Relaxed structures: amorphous Fe50B22Ni22Cr6

A learned potential made each cell by melting and quenching, and DFT then relaxed it at 0 K.

A cell of the glass, with its volume free (22 B, 6 Cr, 50 Fe and 22 Ni atoms), relaxed in r2SCAN:
100
Lattice="10.0912 0 0 0 10.0912 0 0 0 10.0912" pbc="T T T"
Ni 6.164 1.699 0.143
Fe 3.203 2.093 0.209
Fe 1.428 3.629 0.152
B 0.112 6.809 0.315
Fe 6.427 7.472 0.34
Fe 7.564 3.716 0.512
B 6.418 5.493 0.457
Fe 2.26 6.226 0.522
B 0.194 9.729 0.48
Fe 8.759 8.337 0.64
Fe 8.589 0.87 0.724
B 3.349 4.232 0.662
Fe 2.103 9.907 1.091
Fe 4.595 0.224 1.153
Ni 9.6 2.855 1.41
Ni 0.146 5.188 1.433
Cr 4.436 6.038 1.446
B 5.181 8.373 1.645
Fe 8.029 6.247 1.948
Ni 0.814 7.612 2.022
Fe 6.881 9.683 1.97
Cr 4.502 2.767 2.098
Fe 1.559 1.908 2.202
Fe 6.142 4.523 2.285
Fe 7.103 2.095 2.415
Ni 2.554 4.458 2.391
Fe 3.275 8.098 2.406
Ni 10.002 9.858 2.471
Fe 5.998 7.035 2.936
Ni 8.335 4.037 3.048
B 1.754 9.421 3.067
Ni 3.375 0.591 3.188
B 5.404 1.064 3.231
Fe 8.273 8.301 3.448
Fe 9.398 1.882 3.618
Fe 0.674 3.936 3.574
Ni 9.704 6.071 3.614
Fe 5.267 9.159 3.698
Ni 4.352 4.941 3.923
Ni 2.21 6.391 3.862
Fe 3.017 2.645 4.122
B 9.195 9.997 4.336
Fe 7.223 0.606 4.367
Fe 5.753 3.004 4.354
Fe 7.209 5.654 4.397
Fe 0.551 8.186 4.384
B 7.738 2.689 4.534
Fe 1.1 0.606 4.667
B 2.486 4.546 4.798
Fe 2.997 8.972 4.776
Fe 4.386 7.081 4.862
Ni 6.762 8.058 5.293
Fe 5.022 0.934 5.429
Fe 9.015 4.153 5.384
Ni 8.888 6.926 5.602
Fe 1.209 2.925 5.703
B 2.062 7.347 5.664
Ni 0.94 5.481 5.786
B 4.901 8.948 5.88
Fe 8.978 1.613 5.963
Ni 5.606 5.054 6.056
Ni 9.417 9.197 6.139
Fe 3.874 3.321 6.169
B 1.464 9.154 6.28
Fe 2.914 0.815 6.372
Fe 6.832 2.796 6.54
B 7.144 6.305 6.485
Fe 3.258 5.739 6.599
Cr 7.194 10.049 6.781
Ni 5.432 7.273 7.038
Ni 0.66 0.786 7.231
Ni 0.769 7.479 7.224
Fe 3.183 8.232 7.241
Fe 8.954 5.565 7.403
Ni 9.977 3.338 7.713
B 5.141 4.021 7.754
Fe 4.953 9.817 7.85
Fe 2.098 2.488 7.973
Fe 7.734 7.766 7.98
B 6.337 1.339 8.233
Fe 4.471 2.072 8.216
Cr 6.637 5.338 8.373
Fe 8.344 1.733 8.513
B 8.165 3.924 8.542
Cr 3.055 4.424 8.599
B 2.548 6.747 8.553
Fe 9.384 9.537 8.624
B 6.542 3.11 8.674
Fe 0.782 5.539 8.835
B 9.583 7.331 8.821
B 5.625 8.071 8.763
Fe 2.757 0.154 8.864
Ni 4.503 6.267 9.031
Fe 6.907 9.653 9.408
Fe 1.299 8.255 9.509
Fe 0.591 1.442 9.624
B 9.53 3.902 9.683
Cr 8.456 5.829 9.729
Ni 5.134 3.986 9.956
Fe 3.93 8.349 9.991

A cell of the glass, with its volume free (22 B, 6 Cr, 50 Fe and 22 Ni atoms), relaxed in r2SCAN:
100
Lattice="10.1075 0 0 0 10.1075 0 0 0 10.1075" pbc="T T T"
Ni 1.184 2.054 0.072
Ni 9.116 5.606 0.149
Fe 1.773 4.71 0.301
Fe 3.397 0.764 0.413
Ni 5.675 0.07 0.542
Fe 9.593 10.039 0.492
Ni 9.124 3.177 0.718
Fe 4.132 3.951 0.886
Fe 3.94 6.461 0.893
B 7.575 9.794 0.939
Cr 6.652 3.677 0.952
B 6.059 5.891 1.137
Cr 7.803 7.526 1.179
B 1.551 0.427 1.284
Fe 2.395 8.622 1.266
B 4.482 8.708 1.308
B 1.819 6.493 1.438
Ni 0.155 7.579 1.378
B 0.787 3.41 1.666
Fe 7.517 1.413 1.998
Ni 4.947 1.864 1.986
Ni 2.436 2.306 2.046
B 5.609 7.371 1.954
Ni 0.182 5.218 2.337
Fe 7.847 5.357 2.275
Cr 10.012 1.437 2.552
Cr 2.658 4.857 2.736
Fe 8.606 9.235 2.725
Fe 3.453 0.098 2.803
Fe 5.975 9.564 2.849
Fe 5.087 5.431 3.034
Fe 0.864 9.342 2.969
Fe 3.944 7.699 3.127
Fe 8.652 3.287 3.319
Ni 1.599 7.056 3.336
Fe 6.232 3.103 3.398
Ni 6.8 7.448 3.583
Fe 1.008 3.366 3.828
Fe 9.246 7.06 3.755
Fe 3.651 2.918 3.907
Ni 7.803 0.771 4.322
Ni 1.645 1.122 4.325
B 0.921 5.447 4.301
Fe 6.975 5.073 4.443
B 4.557 9.404 4.471
B 8.079 8.65 4.655
Ni 5.369 1.277 4.825
Fe 2.521 8.712 4.837
B 3.44 0.619 4.875
Ni 9.265 4.891 5.055
Fe 2.984 5.77 5.137
Fe 9.895 9.449 5.21
Fe 4.808 7.423 5.288
Fe 9.747 1.885 5.49
Ni 5.038 3.979 5.469
Fe 7.42 2.872 5.572
Fe 6.388 9.218 5.604
Fe 7.639 6.797 5.801
Fe 0.677 7.019 5.761
Fe 1.281 4.082 6.014
B 5.814 5.814 5.975
Ni 3.119 2.141 6.159
Fe 1.704 0.108 6.536
B 3.27 4.078 6.479
B 9.477 3.67 6.646
Fe 4.23 9.772 6.556
Ni 7.469 0.768 6.778
Ni 8.419 8.498 6.967
Cr 2.909 7.785 7.117
Fe 5.51 2.372 7.247
Fe 6.973 4.666 7.16
B 0.409 8.668 7.217
Fe 4.352 5.54 7.268
Cr 9.336 5.764 7.447
Fe 5.71 7.623 7.523
Fe 0.96 2.103 7.61
Fe 2.026 5.443 7.77
Fe 9.474 0.32 7.922
Ni 8.358 2.711 7.898
B 0.915 7.169 7.863
Ni 5.637 0.15 8.251
Ni 3.269 1.035 8.265
Fe 2.974 3.373 8.516
Fe 0.204 3.951 8.743
Fe 7.566 6.666 8.74
B 6.632 3.342 8.837
B 4.197 6.846 8.882
B 0.533 6.046 9.143
Fe 7.528 9.162 9.063
Fe 1.481 9.656 9.098
B 7.924 4.444 9.155
Fe 9.654 8.002 9.18
B 9.579 1.87 9.294
Fe 5.617 5.183 9.281
B 3.484 5.279 9.301
Fe 3.868 8.87 9.273
Ni 5.106 2.244 9.593
Fe 2.138 7.12 9.566
Fe 7.482 1.407 9.656
Fe 5.792 7.741 10.007

A cell of the glass, with its volume free (22 B, 6 Cr, 50 Fe and 22 Ni atoms), relaxed in r2SCAN:
100
Lattice="10.0831 0 0 0 10.0831 0 0 0 10.0831" pbc="T T T"
Fe 3.612 5.242 0.247
Cr 0.43 2.583 0.744
Fe 6.322 8.734 0.764
Fe 8.656 0.174 0.93
Fe 6.361 1.528 0.88
Fe 0.134 8.252 0.896
Ni 2.496 9.365 0.867
B 7.054 6.826 0.978
Fe 1.033 5.197 1.089
B 0.803 0.432 1.199
Fe 8.058 3.398 1.188
Ni 8.745 5.773 1.316
Fe 4.201 2.699 1.415
Ni 4.128 7.336 1.367
B 8.216 8.19 1.405
B 6.097 3.378 1.906
Fe 5.83 5.459 1.941
Ni 4.444 0.022 2.032
Ni 2.18 1.545 2.282
Fe 1.931 7.075 2.32
Fe 2.579 4.115 2.447
Fe 6.935 9.924 2.761
Cr 9.568 1.425 2.912
Ni 10.039 3.958 2.868
Ni 1.212 9.541 2.934
Fe 7.614 7.07 3.026
Fe 5.456 7.742 3.061
Ni 7.232 2.347 3.151
Ni 9.922 6.433 3.256
Fe 9.036 8.951 3.412
B 3.451 2.527 3.587
Fe 7.869 4.67 3.613
Fe 5.106 3.878 3.694
Fe 3.935 5.983 3.726
Ni 3.228 8.402 3.798
B 4.971 9.507 3.843
Fe 5.235 1.46 3.938
Fe 1.729 5.543 4.307
Fe 2.836 0.611 4.443
Fe 1.462 2.789 4.452
B 3.176 4.079 4.561
Fe 0.864 8.145 4.786
Fe 8.859 2.748 4.925
Fe 6.311 5.938 4.901
Fe 6.784 8.599 4.853
Fe 0.327 0.663 5.031
Fe 7.44 0.887 5.101
Fe 9.932 4.728 5.334
Fe 8.66 6.821 5.261
B 2.761 7.01 5.342
Fe 6.487 3.376 5.628
Fe 4.704 7.485 5.617
Ni 4.853 9.904 5.744
Fe 3.894 2.515 5.753
B 7.941 4.877 5.877
Ni 8.765 9.163 5.915
B 5.692 1.56 6.167
Fe 4.359 4.883 6.205
Ni 2.795 8.834 6.247
B 0.355 2.819 6.314
Fe 1.967 4.198 6.481
Ni 1.116 6.625 6.524
Cr 1.964 1.319 6.977
Fe 9.283 1.156 7.117
Fe 7.087 7.554 7.098
Ni 0.664 9.324 7.058
B 9.239 7.727 7.179
Fe 6.766 0.044 7.262
Fe 8.571 3.411 7.293
B 5.326 6.477 7.324
Fe 9.208 5.728 7.483
Fe 4.192 1.054 7.668
Fe 6.748 5.028 7.731
Fe 3.208 6.563 7.738
Ni 4.822 8.501 7.835
Fe 6.294 2.278 8.117
Ni 0.836 2.891 8.375
Cr 3.514 3.451 8.403
B 4.725 5.15 8.371
Fe 2.596 9.28 8.545
Fe 0.627 7.7 8.617
Cr 8.65 9.258 8.592
Ni 1.457 5.239 8.726
B 6.589 8.708 8.799
B 7.515 3.696 9.158
Ni 0.56 0.363 9.294
Fe 8.548 1.871 9.306
Cr 8.217 7.176 9.294
B 7.005 0.286 9.416
B 4.711 2.097 9.515
Ni 9.318 4.406 9.472
Fe 5.642 6.726 9.454
Ni 4.87 0.069 9.644
B 4.015 8.256 9.73
B 10.06 6.239 9.805
Fe 2.654 1.539 9.875
Fe 5.665 3.961 9.907
B 2.138 3.681 10.025
B 7.256 5.31 10.02
Ni 2.263 7.169 10.014

A cell of the glass, with its volume free (22 B, 6 Cr, 50 Fe and 22 Ni atoms), relaxed in r2SCAN:
100
Lattice="10.1054 0 0 0 10.1054 0 0 0 10.1054" pbc="T T T"
Fe 0.134 5.961 0.122
B 2.557 8.31 0.058
Ni 0.428 3.544 0.157
B 7.13 3.918 0.349
Fe 2.728 0.401 0.437
Fe 7.638 5.999 0.557
Cr 2.66 2.808 0.928
Fe 4.98 1.43 0.972
Fe 2.336 6.784 1.246
Fe 4.185 8.616 1.164
Fe 8.591 9.915 1.165
B 0.585 0.308 1.397
Fe 4.847 3.804 1.373
Fe 5.359 6.241 1.449
B 7.46 7.866 1.65
Ni 7.039 2.374 1.667
Fe 9.047 4.392 1.789
Ni 6.339 9.644 1.767
B 6.856 4.466 1.991
Ni 9.462 1.897 2.061
B 0.929 3.057 2.134
Fe 9.694 7.324 2.051
Ni 1.775 8.915 2.085
Fe 1.279 4.992 2.223
B 3.511 1.511 2.404
B 3.401 7.993 2.948
Fe 1.603 1.2 2.986
Fe 7.545 6.105 3.092
Cr 3.728 5.626 3.208
Cr 5.639 7.748 3.246
Fe 9.853 9.78 3.204
Fe 5.145 2.222 3.385
Fe 2.945 3.37 3.434
Fe 4.349 9.986 3.391
Ni 7.956 8.471 3.538
Fe 7.32 0.815 3.725
Ni 1.779 6.987 3.72
Fe 8.055 3.487 3.753
Fe 5.851 4.447 3.872
B 9.368 1.436 4.029
Fe 9.691 5.65 4.044
Fe 0.492 3.174 4.171
B 1.624 5.026 4.289
Ni 2.349 9.307 4.393
Fe 0.227 8.21 4.844
Cr 4.057 7.612 4.94
B 5.489 0.909 4.961
Ni 2.851 1.541 5.001
B 6.552 2.368 4.997
B 7.815 5.23 5.026
B 2.727 5.932 5.261
Fe 6.245 9.089 5.32
Fe 0.663 0.454 5.524
Ni 8.51 2.14 5.638
Ni 8.583 9.773 5.554
Ni 4.49 5.017 5.732
Fe 6.257 6.442 5.681
Fe 8.41 7.297 5.694
Cr 2.302 3.955 6.042
Fe 4.723 2.631 6.067
Fe 0.877 6.395 6.237
Fe 9.429 4.369 6.272
Ni 6.837 3.908 6.416
Fe 4.123 10.102 6.391
Fe 2.218 8.442 6.62
Fe 0.73 2.42 6.676
B 7.945 5.585 6.799
Fe 6.537 1.188 6.898
B 2.944 1.952 7.007
Ni 3.102 6.149 7.24
Fe 5.023 7.849 7.278
Fe 10.022 8.765 7.505
Fe 9.139 0.953 7.615
B 8.214 2.772 7.581
B 5.027 5.726 7.616
Fe 7.556 8.906 7.628
Ni 1.786 0.439 7.781
Fe 4.016 3.869 8
Ni 9.331 6.532 7.978
Fe 0.987 4.747 8.119
B 5.537 9.738 8.104
Fe 6.86 6.507 8.161
B 9.911 2.881 8.433
Fe 4.276 1.405 8.613
Fe 3.525 9.062 8.622
Ni 2.06 2.637 8.704
Ni 1.608 7.149 8.733
Fe 6.259 2.808 8.765
Fe 8.29 4.463 8.782
B 8.91 9.921 9.194
Ni 6.863 0.396 9.447
Ni 4.042 6.801 9.426
Ni 5.626 4.983 9.455
Ni 0.391 1.124 9.716
Fe 8.377 2.213 9.792
Fe 8.525 7.993 9.766
Cr 6.114 8.085 9.827
Fe 2.718 4.902 9.905
B 4.929 9.927 9.858
Fe 0.592 8.841 10.022
